Relaxed point defects in ZnMgO2 (Pmc21)

Each is one defect in a periodic cell, named by the atoms that it adds and removes. Nearby atoms may have rearranged, and its site needn't be the most stable one. Unless it was free, the lattice is the bulk crystal's, which may come from another functional.

One Zn vacancy (Mg40O80Zn39, charge -2), loosely relaxed in r2SCAN+rVV10:
159
Lattice="13.0312 0 0 6.5156 5.6012 -10.2735 6.5156 11.2023 5.1367" pbc="T T T"
O 8.147 4.651 -8.296
O 11.4 4.681 -8.32
O 14.661 4.681 -8.32
O 17.912 4.652 -8.297
O 9.803 7.47 -8.278
O 13.031 7.47 -8.28
O 16.258 7.47 -8.278
O 19.546 7.466 -7.981
Mg 8.144 6.558 -7.764
Mg 17.917 6.559 -7.763
Zn 19.548 9.328 -7.759
Mg 11.408 6.551 -7.716
Mg 14.653 6.551 -7.716
Zn 9.771 9.336 -7.714
Zn 13.034 9.341 -7.704
Zn 16.293 9.336 -7.714
O 13.03 3.731 -5.76
O 6.513 3.72 -5.721
O 9.78 3.717 -5.742
O 16.279 3.717 -5.742
O 8.195 6.474 -5.746
O 11.417 6.501 -5.749
O 14.645 6.501 -5.749
O 17.867 6.476 -5.745
O 9.786 9.339 -5.717
O 13.031 9.329 -5.711
O 16.276 9.34 -5.717
O 19.547 9.378 -5.708
O 11.408 12.094 -5.736
O 14.653 12.095 -5.735
O 17.914 12.114 -5.743
O 21.175 12.114 -5.742
O 13.03 14.913 -5.726
O 16.293 14.904 -5.713
O 19.546 14.948 -5.718
O 22.798 14.903 -5.713
Zn 19.548 7.448 -5.31
Mg 4.875 4.625 -5.154
Mg 8.153 4.623 -5.153
Mg 11.406 4.628 -5.155
Mg 14.654 4.629 -5.156
Zn 9.782 7.448 -5.154
Zn 16.279 7.45 -5.155
Mg 17.915 10.239 -5.159
Mg 21.178 10.239 -5.159
Zn 19.544 13.064 -5.157
Mg 17.903 15.864 -5.153
Mg 21.19 15.863 -5.153
Zn 13.031 7.443 -5.126
Mg 11.407 10.233 -5.131
Mg 14.656 10.233 -5.13
Zn 16.283 13.048 -5.138
Zn 22.807 13.046 -5.139
Zn 13.03 13.056 -5.132
Mg 14.653 15.851 -5.134
Mg 24.438 15.851 -5.134
O 6.515 1.846 -3.151
O 3.254 1.853 -3.176
O 9.777 1.853 -3.177
O 13.032 1.852 -3.189
O 4.885 4.67 -3.184
O 8.145 4.668 -3.183
O 11.392 4.673 -3.209
O 14.671 4.675 -3.21
O 6.517 7.442 -3.245
O 9.788 7.444 -3.159
O 16.276 7.446 -3.159
O 8.157 10.275 -3.186
O 11.412 10.271 -3.163
O 14.655 10.271 -3.163
O 17.911 10.276 -3.186
O 16.284 13.034 -3.154
O 19.546 13.047 -3.173
O 22.809 13.034 -3.155
O 13.032 7.436 -3.138
O 13.031 13.035 -3.147
Zn 6.513 3.732 -2.578
Zn 9.792 3.726 -2.567
Zn 16.271 3.727 -2.568
Mg 8.136 6.547 -2.618
Mg 11.404 6.512 -2.552
Mg 14.66 6.513 -2.552
Mg 17.928 6.548 -2.618
Zn 9.776 9.317 -2.575
Zn 13.034 9.312 -2.552
Zn 16.293 9.318 -2.575
Zn 19.55 9.303 -2.633
Mg 11.403 12.138 -2.561
Mg 14.658 12.139 -2.561
Mg 17.92 12.142 -2.593
Mg 21.173 12.141 -2.594
Zn 13.028 14.933 -2.576
Zn 16.291 14.927 -2.586
Zn 19.546 14.934 -2.601
Zn 22.801 14.926 -2.586
Zn 13.033 3.696 -2.502
O 1.819 0.801 -0.639
O 11.209 0.801 -0.64
O 4.922 0.925 -0.594
O 8.107 0.924 -0.594
O 3.283 3.766 -0.589
O 6.515 3.764 -0.59
O 9.747 3.765 -0.588
O 13.031 3.983 -0.646
O 4.9 6.528 -0.637
O 8.132 6.528 -0.637
O 11.364 6.538 -0.584
O 14.698 6.538 -0.585
O 13.031 9.329 -0.567
O 19.547 9.343 -0.635
O 9.767 9.355 -0.59
O 16.296 9.356 -0.59
O 11.4 12.097 -0.6
O 14.657 12.099 -0.599
O 17.921 12.11 -0.639
O 21.169 12.11 -0.64
Zn 3.227 1.868 -0.009
Zn 6.515 1.884 0.002
Zn 9.801 1.867 -0.008
Mg 11.403 4.627 0.012
Mg 14.659 4.628 0.012
Mg 4.892 4.664 -0.007
Mg 8.139 4.664 -0.008
Zn 13.031 7.417 -0.009
Zn 6.517 7.475 -0.02
Zn 9.749 7.473 -0.003
Zn 16.312 7.473 -0.006
Mg 11.401 10.234 0.014
Mg 14.662 10.235 0.014
Mg 8.132 10.256 -0.022
Mg 17.931 10.255 -0.021
Zn 9.757 13.048 -0.003
Zn 16.3 13.048 -0.004
Zn 13.026 13.05 0.007
Zn 19.545 13.061 -0.006
O 8.131 10.292 1.933
O 17.935 10.291 1.934
O 4.896 4.699 1.965
O 8.138 4.7 1.964
O 11.38 4.717 1.985
O 14.684 4.718 1.985
O 6.516 7.464 1.969
O 9.755 7.477 1.987
O 13.032 7.47 1.987
O 16.309 7.477 1.986
O 11.394 10.289 1.981
O 14.672 10.289 1.98
Mg 4.894 6.559 2.572
Mg 8.138 6.56 2.573
Mg 11.393 6.573 2.56
Mg 14.67 6.574 2.56
Zn 13.034 9.349 2.571
Zn 6.517 9.353 2.569
Zn 9.744 9.364 2.583
Zn 16.322 9.363 2.583
Mg 8.126 12.169 2.625
Mg 11.388 12.164 2.587
Mg 14.675 12.165 2.586
Mg 17.937 12.169 2.625
